Relaxed structures from a DFT study of interstitial H at the intrinsic stacking fault on (111) in AlAs (F-43m)

They can include metastable forms and reference structures, such as a clean host or a free molecule. Learned potentials proposed many of the starting structures, and made any amorphous part.

A guest at one site (Al96As96H, charge +1), relaxed in r2SCAN:
193
Lattice="12.0466 -6.9551 0 0 13.9102 0 0 0 26.2534" pbc="T T T"
As 6.028 -3.478 2.447
As 10.042 -3.478 2.445
As 0.003 0 2.445
As 4.021 0 2.441
As 8.035 0.001 2.446
As 2.01 3.476 2.444
As 6.031 3.48 2.44
As 10.044 3.479 2.444
As 0.003 6.95 2.44
As 4.018 6.954 2.446
As 8.034 6.956 2.445
As 2.012 10.431 2.441
Al 4.024 2.32 3.247
Al 0.005 9.268 3.247
Al 8.037 -4.638 3.261
Al 2.013 -1.161 3.251
Al 6.028 -1.159 3.257
Al 10.042 -1.16 3.258
Al 0.002 2.318 3.258
Al 8.037 2.32 3.258
Al 2.011 5.793 3.258
Al 6.027 5.796 3.258
Al 10.042 5.797 3.258
Al 4.019 9.273 3.257
As 8.041 -4.64 5.727
As 2.016 -1.162 5.713
As 6.029 -1.16 5.719
As 10.044 -1.162 5.721
As 0.007 2.317 5.722
As 4.033 2.322 5.706
As 8.04 2.32 5.72
As 2.013 5.79 5.72
As 6.029 5.796 5.721
As 10.045 5.793 5.722
As 0.008 9.26 5.706
As 4.021 9.272 5.719
Al 10.05 -5.8 6.537
Al 4.023 -2.321 6.529
Al 8.036 -2.319 6.531
Al 2.028 1.162 6.505
Al 6.034 1.159 6.528
Al 10.046 1.157 6.531
Al 0.004 4.635 6.534
Al 4.023 4.634 6.531
Al 8.036 4.637 6.534
Al 2.015 8.108 6.528
Al 6.028 8.114 6.531
Al 0.009 11.575 6.504
As 10.055 -5.803 9.018
As 4.022 -2.321 8.994
As 8.031 -2.319 8.995
As 2.047 1.17 8.964
As 6.039 1.162 8.991
As 10.048 1.157 8.995
As 0.003 4.635 9.002
As 4.023 4.632 8.995
As 8.035 4.638 9.002
As 2.014 8.102 8.991
As 6.025 8.117 8.996
As 0.012 11.555 8.964
Al 0.05 -0.027 9.691
Al 6.026 -3.477 9.822
Al 10.037 -3.475 9.803
Al 4.04 -0.002 9.807
Al 8.041 0.002 9.815
Al 2.014 3.48 9.813
Al 6.028 3.476 9.824
Al 10.041 3.474 9.813
Al 4.021 6.948 9.815
Al 0.005 6.954 9.824
Al 8.03 6.958 9.803
Al 2.023 10.416 9.807
As 0.323 -0.185 12.172
As 6.025 -3.477 12.294
As 10.026 -3.406 12.283
As 4.058 -0.009 12.281
As 8.035 0.025 12.284
As 12.042 -0.001 12.294
As 2.003 3.489 12.286
As 6.024 3.485 12.294
As 10.028 3.479 12.286
As 3.997 6.942 12.284
As 7.965 6.934 12.283
As 2.039 10.403 12.281
H 11.091 7.505 12.605
Al 4.024 -2.321 13.132
Al 7.999 -2.269 13.132
Al 6.041 1.174 13.129
Al 10.041 1.16 13.13
Al 4.018 4.637 13.13
Al 2.005 8.094 13.129
Al 5.966 8.12 13.132
Al 2.127 1.209 13.155
Al 8.026 4.622 13.155
Al 0.012 4.651 13.155
Al 0.019 11.466 13.154
Al 9.615 -5.549 13.298
As 4.009 -2.312 15.592
As 8.018 -2.305 15.595
As 12.042 -2.313 15.609
As 2.011 1.172 15.6
As 6.018 1.167 15.591
As 10.033 1.163 15.592
As 4.011 4.643 15.592
As 8.026 4.64 15.609
As 12.039 4.63 15.599
As 2 8.118 15.591
As 6.007 8.122 15.595
As 10.01 -5.777 15.662
Al 6.013 -3.47 16.422
Al 10.025 -3.436 16.449
Al 0.012 -0.005 16.4
Al 4.02 0.002 16.422
Al 8.024 0.013 16.422
Al 12.041 0.011 16.423
Al 2.008 3.492 16.429
Al 6.013 3.48 16.423
Al 10.028 3.473 16.429
Al 7.99 6.949 16.449
Al 4.002 6.958 16.422
Al 2.01 10.431 16.422
As 12.037 -6.948 18.854
As 6.016 -3.472 18.873
As 10.03 -3.465 18.892
As 4.011 0.005 18.873
As 8.025 0.007 18.873
As 12.041 0.006 18.875
As 2.005 3.483 18.877
As 6.017 3.482 18.875
As 10.034 3.48 18.877
As 4.008 6.96 18.874
As 8.018 6.959 18.892
As 2.003 10.437 18.872
Al 8.02 -4.628 19.702
Al 12.043 -4.631 19.691
Al 2.001 -1.154 19.687
Al 6.019 -1.154 19.695
Al 10.033 -1.145 19.703
Al 4.012 2.322 19.697
Al 8.025 2.323 19.697
Al 12.043 2.322 19.697
Al 2.002 5.802 19.697
Al 6.009 5.797 19.703
Al 10.034 5.799 19.691
Al 4.01 9.278 19.695
As 12.044 -4.636 22.145
As 2.003 -1.155 22.142
As 6.021 -1.155 22.148
As 8.029 2.322 22.15
As 2.005 5.799 22.15
As 10.038 5.801 22.145
As 4.012 9.277 22.148
As 8.027 -4.632 22.154
As 10.035 -1.153 22.154
As 4.013 2.321 22.15
As 12.045 2.322 22.15
As 6.018 5.799 22.154
Al 10.036 -5.793 22.966
Al 4.012 -2.315 22.963
Al 8.027 -2.314 22.97
Al 12.044 -2.317 22.965
Al 2.005 1.162 22.965
Al 6.022 1.163 22.967
Al 10.037 1.165 22.97
Al 4.011 4.639 22.97
Al 8.03 4.641 22.965
Al 12.045 4.641 22.965
Al 2.006 8.117 22.967
Al 6.019 8.118 22.97
As 10.039 -5.794 25.423
As 4.016 -2.317 25.42
As 8.031 -2.316 25.426
As 2.008 1.16 25.422
As 6.025 1.161 25.423
As 10.04 1.162 25.425
As 0 4.636 25.421
As 4.015 4.637 25.425
As 8.033 4.64 25.421
As 2.008 8.115 25.423
As 6.023 8.116 25.426
As 0.001 11.594 25.422
Al 6.024 -3.476 26.24
Al 10.039 -3.476 26.239
Al 0.001 0.002 26.238
Al 4.017 0.001 26.235
Al 8.032 0.003 26.24
Al 2.007 3.478 26.238
Al 6.026 3.48 26.235
Al 10.04 3.481 26.238
Al 0.001 6.954 26.235
Al 4.016 6.956 26.24
Al 8.032 6.957 26.239
Al 2.009 10.434 26.235

A guest at one site (Al96As96H, charge +1), relaxed in r2SCAN:
193
Lattice="12.0466 -6.9551 0 0 13.9102 0 0 0 26.2534" pbc="T T T"
As 6.018 -3.473 2.437
As 10.038 -3.475 2.439
As 0 0.001 2.441
As 4.017 0.002 2.439
As 8.032 0.001 2.443
As 2.009 3.48 2.439
As 6.029 3.482 2.437
As 10.039 3.478 2.44
As 0 6.95 2.437
As 4.016 6.957 2.443
As 8.03 6.957 2.439
As 2.009 10.433 2.44
Al 8.026 -4.632 3.24
Al 2.01 -1.159 3.246
Al 0 2.322 3.246
Al 4.022 2.323 3.24
Al 10.038 5.797 3.246
Al 0.001 9.268 3.24
Al 6.024 -1.157 3.254
Al 10.038 -1.158 3.254
Al 8.032 2.319 3.254
Al 2.009 5.797 3.254
Al 6.023 5.798 3.254
Al 4.016 9.274 3.254
As 8.012 -4.624 5.701
As 2.011 -1.159 5.712
As 6.024 -1.156 5.718
As 10.038 -1.158 5.718
As 0 2.323 5.712
As 4.035 2.331 5.701
As 8.033 2.319 5.718
As 2.01 5.797 5.718
As 6.024 5.799 5.718
As 10.036 5.796 5.712
As 0 9.253 5.701
As 4.015 9.274 5.718
Al 10.017 -5.781 6.481
Al 4.02 -2.319 6.529
Al 8.031 -2.313 6.533
Al 2.031 1.174 6.481
Al 6.028 1.159 6.534
Al 10.036 1.158 6.534
Al 0.001 4.643 6.528
Al 4.017 4.642 6.533
Al 8.027 4.636 6.529
Al 2.011 8.113 6.533
Al 6.02 8.115 6.534
Al 0.001 11.568 6.481
As 9.985 -5.763 8.958
As 4.026 -2.323 8.993
As 8.03 -2.316 8.997
As 2.062 1.192 8.958
As 6.025 1.161 8.997
As 10.039 1.159 8.997
As 0 4.65 8.993
As 4.017 4.639 8.997
As 8.022 4.633 8.993
As 2.008 8.114 8.997
As 6.023 8.116 8.997
As 0 11.531 8.958
Al 0.001 0.002 9.309
Al 6.031 -3.48 9.833
Al 10.045 -3.449 9.825
Al 4.037 -0.017 9.825
Al 8.032 0.001 9.826
Al 2.002 3.506 9.825
Al 6.017 3.475 9.833
Al 10.013 3.471 9.826
Al 8.011 6.938 9.825
Al 0.001 6.965 9.833
Al 4.016 6.957 9.826
Al 2.035 10.426 9.826
H -0.001 0 11.142
As 6.023 -3.476 12.298
As 10.04 -3.465 12.292
As 4.025 -0.005 12.292
As 8.031 0.001 12.291
As 2.007 3.49 12.292
As 6.024 3.479 12.298
As 10.029 3.474 12.292
As 8.022 6.95 12.292
As 0 6.956 12.298
As 4.016 6.956 12.291
As 2.018 10.429 12.292
As 0 0.001 12.683
Al 4.021 -2.32 13.14
Al 8.025 -2.31 13.128
Al 6.032 1.162 13.128
Al 10.036 1.151 13.128
Al 0 4.643 13.14
Al 4.022 4.645 13.128
Al 8.026 4.635 13.14
Al 2.011 8.107 13.128
Al 6.015 8.118 13.128
Al 9.941 -5.738 13.193
Al 2.106 1.217 13.193
Al 0 11.48 13.193
As 10.027 -5.787 15.639
As 4.016 -2.317 15.599
As 8.03 -2.316 15.591
As 2.02 1.168 15.639
As 6.025 1.161 15.591
As 10.039 1.159 15.591
As 0 4.638 15.599
As 4.017 4.639 15.591
As 8.032 4.638 15.599
As 2.009 8.114 15.591
As 6.022 8.116 15.591
As 0 11.579 15.639
Al 6.026 -3.477 16.417
Al 10.036 -3.459 16.434
Al 0 0.001 16.44
Al 4.032 -0.004 16.433
Al 8.032 0.001 16.415
Al 2.012 3.496 16.433
Al 6.022 3.478 16.417
Al 10.026 3.467 16.433
Al 0 6.959 16.417
Al 4.016 6.956 16.415
Al 8.015 6.951 16.433
Al 2.021 10.422 16.433
As 6.024 -3.477 18.87
As 10.038 -3.472 18.882
As 0 0.001 18.885
As 4.021 0 18.882
As 8.031 0.001 18.869
As 2.009 3.484 18.882
As 6.023 3.478 18.87
As 10.036 3.475 18.882
As 0 6.957 18.87
As 4.016 6.956 18.869
As 8.027 6.955 18.882
As 2.012 10.431 18.882
Al 8.03 -4.634 19.695
Al 2.012 -1.16 19.696
Al 6.029 -1.16 19.695
Al 10.039 -1.152 19.695
Al 0 2.324 19.696
Al 4.018 2.321 19.695
Al 8.027 2.317 19.695
Al 2.008 5.803 19.695
Al 6.019 5.795 19.695
Al 10.035 5.795 19.696
Al 0 9.273 19.695
Al 4.021 9.272 19.695
As 8.031 -4.635 22.149
As 2.008 -1.158 22.149
As 6.025 -1.159 22.149
As 10.039 -1.156 22.149
As 0 2.32 22.149
As 4.016 2.32 22.149
As 8.03 2.319 22.148
As 2.008 5.799 22.149
As 6.022 5.796 22.149
As 10.039 5.797 22.149
As 0 9.274 22.149
As 4.017 9.274 22.148
Al 10.039 -5.794 22.964
Al 4.017 -2.318 22.962
Al 8.033 -2.317 22.965
Al 2.009 1.161 22.964
Al 6.023 1.16 22.965
Al 10.039 1.161 22.965
Al 0 4.639 22.962
Al 4.015 4.638 22.965
Al 8.031 4.638 22.962
Al 2.009 8.116 22.965
Al 6.024 8.115 22.965
Al 0 11.593 22.964
As 10.039 -5.794 25.421
As 4.015 -2.316 25.418
As 8.031 -2.317 25.422
As 2.008 1.161 25.421
As 6.024 1.161 25.422
As 10.039 1.16 25.422
As 0 4.637 25.418
As 4.016 4.639 25.422
As 8.032 4.639 25.418
As 2.008 8.115 25.422
As 6.023 8.116 25.422
As 0 11.593 25.421
Al 6.022 -3.475 26.231
Al 10.039 -3.476 26.233
Al 0 0.001 26.233
Al 4.016 0.001 26.233
Al 8.032 0.001 26.235
Al 2.008 3.48 26.233
Al 6.026 3.48 26.231
Al 10.039 3.479 26.233
Al 0 6.955 26.231
Al 4.016 6.957 26.235
Al 8.031 6.956 26.233
Al 2.009 10.434 26.233

A guest at one site (Al96As96H, charge +1), relaxed in r2SCAN:
193
Lattice="12.0466 -6.9551 0 0 13.9102 0 0 0 26.2534" pbc="T T T"
H 12.044 -6.953 1.309
As 6.025 -3.476 2.447
As 10.031 -3.471 2.443
As 4.024 0.007 2.443
As 8.032 0.002 2.445
As 2.017 3.484 2.443
As 6.023 3.479 2.447
As 10.04 3.47 2.444
As 0.001 6.958 2.447
As 4.016 6.957 2.445
As 8.023 6.962 2.443
As 2.008 10.425 2.443
As 0 0.002 2.85
Al 8.027 -4.632 3.281
Al 2.108 -1.215 3.345
Al 6.033 -1.16 3.274
Al 10.038 -1.148 3.274
Al 4.021 2.323 3.281
Al 8.024 2.315 3.275
Al 0 2.435 3.346
Al 9.94 5.74 3.346
Al 2.01 5.807 3.274
Al 6.015 5.795 3.274
Al 0.001 9.27 3.281
Al 4.023 9.27 3.275
As 8.029 -4.633 5.733
As 6.025 -1.157 5.73
As 10.039 -1.156 5.73
As 4.019 2.322 5.733
As 8.031 2.32 5.73
As 2.008 5.799 5.73
As 6.023 5.798 5.73
As 0 9.272 5.733
As 4.017 9.275 5.73
As 2.021 -1.165 5.782
As 0 2.335 5.782
As 10.026 5.79 5.783
Al 10.026 -5.786 6.572
Al 4.036 -2.328 6.578
Al 8.033 -2.314 6.555
Al 2.021 1.169 6.572
Al 6.026 1.159 6.555
Al 10.037 1.161 6.555
Al 4.015 4.641 6.555
Al 8.011 4.627 6.578
Al 0.001 4.662 6.578
Al 2.011 8.116 6.555
Al 6.022 8.114 6.555
Al 0 11.579 6.572
As 10.037 -5.793 9.02
As 4.022 -2.32 9.024
As 8.032 -2.316 9.008
As 2.01 1.162 9.02
As 6.024 1.161 9.008
As 10.039 1.161 9.008
As 0 4.646 9.024
As 4.016 4.639 9.008
As 8.025 4.635 9.024
As 2.009 8.116 9.008
As 6.024 8.116 9.008
As 0 11.592 9.02
Al 6.03 -3.479 9.842
Al 10.038 -3.472 9.84
Al 0.001 0.002 9.84
Al 4.02 0.001 9.84
Al 8.032 0.002 9.836
Al 2.01 3.483 9.84
Al 6.018 3.476 9.842
Al 10.037 3.476 9.84
Al 0.001 6.964 9.842
Al 4.016 6.957 9.836
Al 8.028 6.957 9.84
Al 2.011 10.432 9.84
As 6.026 -3.477 12.302
As 10.039 -3.475 12.301
As 0 0.002 12.301
As 4.017 0.002 12.301
As 8.032 0.002 12.298
As 2.009 3.48 12.301
As 6.021 3.478 12.302
As 10.039 3.479 12.301
As 0 6.96 12.302
As 4.016 6.957 12.298
As 8.031 6.957 12.301
As 2.009 10.434 12.301
Al 10.039 -5.794 13.122
Al 4.017 -2.317 13.12
Al 8.032 -2.315 13.123
Al 2.009 1.161 13.122
Al 6.024 1.16 13.123
Al 10.038 1.161 13.123
Al 0 4.64 13.12
Al 4.015 4.64 13.123
Al 8.03 4.638 13.12
Al 2.009 8.116 13.123
Al 6.023 8.115 13.123
Al 0 11.593 13.122
As 10.039 -5.794 15.587
As 4.015 -2.316 15.584
As 8.031 -2.315 15.587
As 2.009 1.162 15.587
As 6.025 1.161 15.587
As 10.039 1.161 15.587
As 0.001 4.638 15.584
As 4.017 4.64 15.587
As 8.033 4.639 15.584
As 2.009 8.116 15.587
As 6.023 8.116 15.587
As 0.001 11.594 15.587
Al 6.022 -3.474 16.396
Al 10.039 -3.475 16.398
Al 0.001 0.002 16.398
Al 4.017 0.002 16.398
Al 8.032 0.002 16.4
Al 2.008 3.481 16.398
Al 6.026 3.481 16.396
Al 10.039 3.479 16.398
Al 0.001 6.955 16.396
Al 4.016 6.957 16.4
Al 8.031 6.957 16.398
Al 2.009 10.435 16.398
As 6.019 -3.472 18.855
As 10.038 -3.474 18.858
As 0.001 0.002 18.858
As 4.018 0.002 18.858
As 8.032 0.002 18.86
As 2.009 3.481 18.857
As 6.029 3.483 18.855
As 10.039 3.478 18.858
As 0.001 6.951 18.855
As 4.016 6.957 18.86
As 8.03 6.958 18.858
As 2.009 10.433 18.858
Al 8.026 -4.631 19.658
Al 2.01 -1.158 19.664
Al 6.025 -1.156 19.672
Al 10.038 -1.157 19.672
Al 0.001 2.322 19.664
Al 4.022 2.324 19.658
Al 8.032 2.32 19.672
Al 2.01 5.799 19.672
Al 6.023 5.799 19.672
Al 10.038 5.797 19.664
Al 0.001 9.269 19.658
Al 4.016 9.275 19.672
As 8.013 -4.624 22.119
As 2.011 -1.159 22.129
As 6.025 -1.156 22.135
As 10.038 -1.157 22.135
As 0.001 2.324 22.129
As 4.035 2.332 22.119
As 8.032 2.319 22.135
As 2.01 5.798 22.135
As 6.023 5.8 22.135
As 10.036 5.796 22.129
As 0.001 9.254 22.119
As 4.016 9.274 22.135
Al 10.018 -5.781 22.9
Al 4.021 -2.319 22.944
Al 2.03 1.174 22.9
Al 0.001 4.645 22.943
Al 8.027 4.636 22.944
Al 0.001 11.569 22.9
Al 8.032 -2.312 22.952
Al 6.027 1.159 22.952
Al 10.036 1.16 22.952
Al 4.016 4.643 22.952
Al 2.012 8.115 22.952
Al 6.021 8.115 22.952
As 9.987 -5.763 25.378
As 4.03 -2.324 25.408
As 8.033 -2.316 25.417
As 2.061 1.192 25.378
As 6.023 1.16 25.417
As 10.038 1.163 25.417
As 4.014 4.639 25.417
As 8.018 4.631 25.408
As 0.001 4.655 25.407
As 2.01 8.118 25.417
As 6.024 8.115 25.417
As 0.001 11.533 25.378
Al 0.001 0.003 25.729
Al 6.035 -3.482 26.243
Al 10.051 -3.446 26.237
Al 4.036 -0.022 26.237
Al 8.032 0.002 26.24
Al 1.997 3.509 26.237
Al 6.013 3.474 26.243
Al 10.009 3.475 26.237
Al 8.013 6.933 26.237
Al 0.001 6.97 26.243
Al 4.016 6.957 26.24
Al 2.039 10.43 26.237

A guest at one site (Al96As96H, charge +1), relaxed in r2SCAN:
193
Lattice="12.0466 -6.9551 0 0 13.9102 0 0 0 26.2534" pbc="T T T"
Al 12.041 -6.949 0.006
Al 6.027 -3.464 0.003
Al 10.032 -3.472 0.004
Al 4.017 -0.002 0.001
Al 8.039 0.006 0.006
Al 12.044 0.016 0.004
Al 1.979 3.485 0.003
Al 6.055 3.485 0.003
Al 10.048 3.483 0.004
Al 4.017 7.004 0.038
Al 8.036 6.971 0.004
Al 2.007 10.446 0.003
As 6.025 -3.47 2.455
As 10.039 -3.471 2.456
As 0.001 0.006 2.456
As 4.017 0.005 2.452
As 8.032 0.006 2.456
As 2.009 3.484 2.453
As 6.024 3.484 2.453
As 10.041 3.484 2.456
As 0 6.963 2.455
As 4.017 6.971 2.479
As 8.033 6.963 2.455
As 2.008 10.441 2.455
Al 8.032 -4.63 3.278
Al 2.008 -1.153 3.277
Al 6.025 -1.153 3.277
Al 10.04 -1.153 3.277
Al -0.001 2.324 3.277
Al 4.017 2.322 3.273
Al 8.034 2.324 3.276
Al 2.004 5.803 3.278
Al 6.029 5.803 3.278
Al 10.04 5.802 3.277
Al 0.002 9.281 3.278
Al 4.017 9.292 3.286
As 8.032 -4.633 5.731
As 2.009 -1.155 5.73
As 6.024 -1.155 5.73
As 10.04 -1.155 5.73
As 0.001 2.322 5.73
As 4.017 2.322 5.727
As 8.032 2.322 5.73
As 2.008 5.799 5.731
As 6.025 5.799 5.731
As 10.04 5.8 5.73
As 0.001 9.277 5.731
As 4.017 9.28 5.737
Al 10.04 -5.793 6.548
Al 8.032 -2.314 6.548
Al 2.009 1.163 6.548
Al 6.024 1.163 6.548
Al 10.04 1.163 6.548
Al 0 4.64 6.549
Al 4.017 4.64 6.547
Al 8.033 4.64 6.549
Al 2.008 8.118 6.548
Al 6.025 8.118 6.548
Al 0.001 11.596 6.548
Al 4.017 -2.312 6.552
As 10.04 -5.795 9.004
As 4.017 -2.316 9.007
As 8.033 -2.317 9.003
As 2.009 1.16 9.004
As 6.024 1.16 9.004
As 10.039 1.16 9.004
As 0.001 4.637 9.005
As 4.017 4.637 9.003
As 8.032 4.637 9.004
As 2.008 8.114 9.004
As 6.025 8.114 9.004
As 0.001 11.593 9.003
Al 6.026 -3.477 9.824
Al 10.04 -3.477 9.826
Al 0.001 0.001 9.826
Al 4.017 0.002 9.827
Al 8.032 0.001 9.826
Al 2.009 3.478 9.826
Al 6.024 3.478 9.826
Al 10.04 3.478 9.826
Al 0 6.956 9.825
Al 4.017 6.955 9.825
Al 8.033 6.956 9.825
Al 2.008 10.433 9.824
As 6.027 -3.48 12.289
As 10.039 -3.479 12.293
As 0.001 -0.001 12.293
As 4.016 -0.001 12.294
As 8.032 -0.001 12.293
As 2.009 3.476 12.292
As 6.024 3.476 12.292
As 10.04 3.476 12.293
As 0 6.953 12.292
As 4.016 6.954 12.292
As 8.033 6.953 12.292
As 2.006 10.43 12.289
Al 10.04 -5.797 13.112
Al 8.032 -2.32 13.112
Al 2.008 1.158 13.111
Al 6.025 1.158 13.111
Al 10.04 1.158 13.112
Al 0 4.635 13.11
Al 4.016 4.635 13.11
Al 8.033 4.635 13.11
Al 2.008 8.112 13.109
Al 6.025 8.112 13.109
Al 0 11.591 13.112
Al 4.016 11.586 13.102
As 8.033 -2.321 15.582
As 12.045 -2.32 15.58
As 2.008 1.157 15.582
As 6.026 1.157 15.582
As 10.04 1.157 15.582
As 4.017 4.635 15.582
As 8.035 4.635 15.58
As 2.006 8.11 15.578
As 6.027 8.11 15.578
As 10.04 8.112 15.582
As 0.001 11.59 15.582
As 4.017 11.576 15.569
Al 10.04 -3.481 16.393
Al 4.017 -0.018 16.365
Al 8.034 -0.003 16.393
Al 2.006 3.478 16.385
Al 6.028 3.478 16.385
Al 10.041 3.475 16.393
Al 0 6.952 16.392
Al 4.017 6.956 16.383
Al 8.033 6.952 16.392
Al 2.007 10.427 16.389
Al 6.026 10.427 16.389
Al -0.001 13.907 16.393
As 4.017 -0.047 18.827
As 4.017 6.967 18.849
As 10.041 -3.481 18.857
As 8.037 -0.004 18.858
As 1.999 3.48 18.857
As 6.034 3.48 18.857
As 10.039 3.475 18.857
As 0 6.95 18.858
As 8.033 6.95 18.858
As 12.043 6.951 18.858
As 2.006 10.424 18.853
As 6.028 10.424 18.853
Al 4.017 2.285 19.544
Al 12.041 -4.645 19.672
Al 6.038 -1.173 19.665
Al 10.043 -1.166 19.677
Al 8.039 2.31 19.672
Al 12.045 2.314 19.671
Al 2.019 5.806 19.652
Al 6.014 5.806 19.652
Al 10.037 5.79 19.677
Al 4.017 9.282 19.676
Al 8.035 9.269 19.671
Al 1.995 12.737 19.665
As 4.017 1.942 22.005
As 8.052 -4.63 22.133
As 12.041 -4.628 22.137
As 6.038 -1.205 22.13
As 10.043 -1.156 22.14
As 8.039 2.327 22.137
As 12.028 2.326 22.133
As 1.958 5.842 22.126
As 6.075 5.843 22.126
As 10.037 5.799 22.14
As 4.017 9.274 22.139
As 1.996 12.707 22.131
H 4.023 3.397 22.508
Al 8.053 -2.329 22.972
Al 12.03 -2.321 22.989
Al 1.912 1.078 22.996
Al 6.122 1.077 22.995
Al 10.041 1.157 22.972
Al 8.05 4.634 22.989
Al 12.027 4.627 22.972
Al 10.039 8.112 22.972
Al 1.988 8.165 22.973
Al 6.046 8.165 22.973
Al 4.017 11.583 22.975
Al 4.017 5.117 23.136
As 10.041 -5.786 25.427
As 4.017 -2.314 25.427
As 8.032 -2.309 25.427
As 12.036 -2.304 25.435
As 2.01 1.167 25.435
As 6.024 1.167 25.435
As 10.039 1.169 25.427
As 8.044 4.652 25.435
As 2.006 8.128 25.429
As 6.027 8.128 25.429
As 0.002 11.602 25.426
As 4.017 4.661 25.496

A guest at one site (Al96As96H, charge +1), relaxed in r2SCAN:
193
Lattice="12.0466 -6.9551 0 0 13.9102 0 0 0 26.2534" pbc="T T T"
As 6.028 -3.474 2.442
As 10.042 -3.472 2.439
As 0.004 0.004 2.441
As 4.021 0.003 2.442
As 8.036 0.003 2.442
As 2.012 3.483 2.442
As 6.04 3.488 2.428
As 10.046 3.48 2.438
As 0.004 6.959 2.442
As 4.02 6.959 2.442
As 8.036 6.962 2.438
As 2.013 10.434 2.439
Al 2.012 -1.159 3.246
Al 0.001 2.324 3.246
Al 4.034 2.33 3.225
Al 8.039 2.322 3.25
Al 6.03 5.803 3.25
Al 10.041 5.798 3.244
Al 8.036 -4.632 3.253
Al 6.03 -1.157 3.254
Al 10.044 -1.155 3.254
Al 2.012 5.802 3.254
Al 0.006 9.277 3.253
Al 4.021 9.277 3.254
As 8.038 -4.63 5.719
As 12.043 -4.627 5.718
As 6.033 -1.159 5.72
As 10.044 -1.156 5.718
As 4.061 2.346 5.687
As 8.045 2.323 5.714
As 2.011 5.806 5.72
As 6.033 5.807 5.714
As 10.032 5.793 5.711
As 0.008 9.278 5.719
As 4.021 9.278 5.718
As 2.014 12.745 5.718
Al 2.042 1.18 6.405
Al 4.029 -2.318 6.534
Al 8.042 -2.315 6.54
Al 6.047 1.157 6.525
Al 10.047 1.162 6.532
Al 0.006 4.65 6.534
Al 8.028 4.636 6.538
Al 12.036 4.644 6.513
Al 4.024 4.66 6.525
Al 2.015 8.124 6.54
Al 6.029 8.122 6.532
Al 10.039 8.104 6.513
As 2.338 1.351 8.866
As 8.034 -2.322 9.002
As 12.037 -2.315 8.998
As 10.046 1.139 8.993
As 6.073 1.174 8.99
As 8.035 4.64 9.001
As 12.035 4.572 8.986
As 4.052 4.674 8.99
As 2.005 8.12 9.002
As 6.009 8.132 8.993
As 9.976 8.138 8.986
As 4.013 11.583 8.998
H 1.072 0.618 9.351
Al 6.028 -3.475 9.84
Al 8.054 -0.011 9.838
Al 10.01 3.434 9.839
Al 6.035 3.485 9.842
Al 0.004 6.96 9.84
Al 4.016 6.982 9.838
Al 7.978 6.954 9.839
Al 10.035 -3.461 9.862
Al 4.14 -0.042 9.858
Al 2.032 3.608 9.858
Al 2.019 10.423 9.862
Al 11.632 6.717 10.002
As 10.034 -3.479 12.315
As 4.018 -0.009 12.303
As 8.026 -0.004 12.3
As 12.041 0 12.302
As 2.001 3.486 12.303
As 6.018 3.475 12.301
As 10.027 3.469 12.302
As 4.008 6.955 12.3
As 8.016 6.951 12.302
As 2.003 10.431 12.315
As 6.02 10.43 12.302
As 12.018 6.94 12.367
Al 8.022 -2.318 13.138
Al 12.036 -2.312 13.142
Al 2.02 1.167 13.114
Al 6.027 1.161 13.136
Al 10.031 1.151 13.136
Al 4.018 4.64 13.136
Al 8.022 4.633 13.137
Al 2.003 8.107 13.138
Al 6.011 8.113 13.136
Al 4.015 11.581 13.142
Al 12.034 4.599 13.163
Al 9.999 8.124 13.163
As 8.025 -2.319 15.597
As 12.041 -2.319 15.599
As 1.999 1.155 15.576
As 6.019 1.158 15.594
As 10.033 1.155 15.596
As 4.011 4.635 15.594
As 8.027 4.635 15.596
As 12.04 4.627 15.613
As 2.003 8.111 15.597
As 6.016 8.113 15.596
As 10.026 8.115 15.613
As 4.011 11.589 15.599
Al 10.032 -3.473 16.423
Al 4.01 -0.001 16.411
Al 8.026 -0.002 16.417
Al 12.042 0 16.419
Al 2.003 3.475 16.411
Al 6.019 3.476 16.416
Al 10.028 3.47 16.423
Al 4.01 6.953 16.417
Al 8.019 6.951 16.423
Al 12.041 6.953 16.415
Al 2.007 10.426 16.423
Al 6.019 10.43 16.419
As 10.036 -3.476 18.874
As -0.001 0.001 18.867
As 4.011 0.001 18.865
As 8.027 0 18.87
As 12.043 -0.001 18.871
As 2.005 3.475 18.865
As 6.02 3.477 18.87
As 10.035 3.476 18.874
As 4.013 6.954 18.87
As 8.026 6.954 18.874
As 2.006 10.431 18.874
As 6.02 10.432 18.871
Al 12.045 -4.636 19.687
Al 2.006 -1.159 19.687
Al 6.019 -1.159 19.685
Al 10.035 -1.158 19.69
Al 4.013 2.318 19.687
Al 8.027 2.317 19.69
Al 12.044 2.317 19.69
Al 2.005 5.794 19.685
Al 6.019 5.795 19.69
Al 10.037 5.796 19.686
Al 4.014 9.272 19.69
Al 8.028 9.274 19.69
As 8.031 -4.636 22.146
As 2.008 -1.158 22.144
As 6.022 -1.158 22.142
As 10.038 -1.158 22.146
As 0.001 2.32 22.144
As 4.015 2.319 22.143
As 8.03 2.319 22.146
As 2.007 5.796 22.142
As 6.023 5.797 22.146
As 10.041 5.798 22.142
As 0 9.274 22.146
As 4.015 9.274 22.146
Al 10.04 -5.794 22.959
Al 4.016 -2.317 22.959
Al 8.03 -2.317 22.959
Al 2.008 1.161 22.96
Al 6.023 1.16 22.959
Al 10.039 1.161 22.961
Al 0 4.638 22.959
Al 4.015 4.638 22.959
Al 8.033 4.639 22.956
Al 2.008 8.114 22.959
Al 6.023 8.115 22.961
Al 0.001 11.594 22.959
As 10.042 -5.793 25.418
As 4.019 -2.316 25.419
As 8.032 -2.316 25.419
As 2.011 1.162 25.42
As 6.026 1.161 25.419
As 10.041 1.161 25.42
As 0.002 4.64 25.419
As 4.017 4.639 25.419
As 8.038 4.642 25.414
As 2.01 8.116 25.419
As 6.025 8.117 25.42
As 0.004 11.595 25.418
Al 6.026 -3.475 26.233
Al 10.041 -3.474 26.23
Al 0.003 0.003 26.231
Al 4.019 0.001 26.231
Al 8.033 0.002 26.233
Al 2.01 3.481 26.231
Al 6.03 3.483 26.222
Al 10.043 3.48 26.229
Al 0.002 6.958 26.233
Al 4.018 6.958 26.233
Al 8.034 6.959 26.229
Al 2.011 10.435 26.23
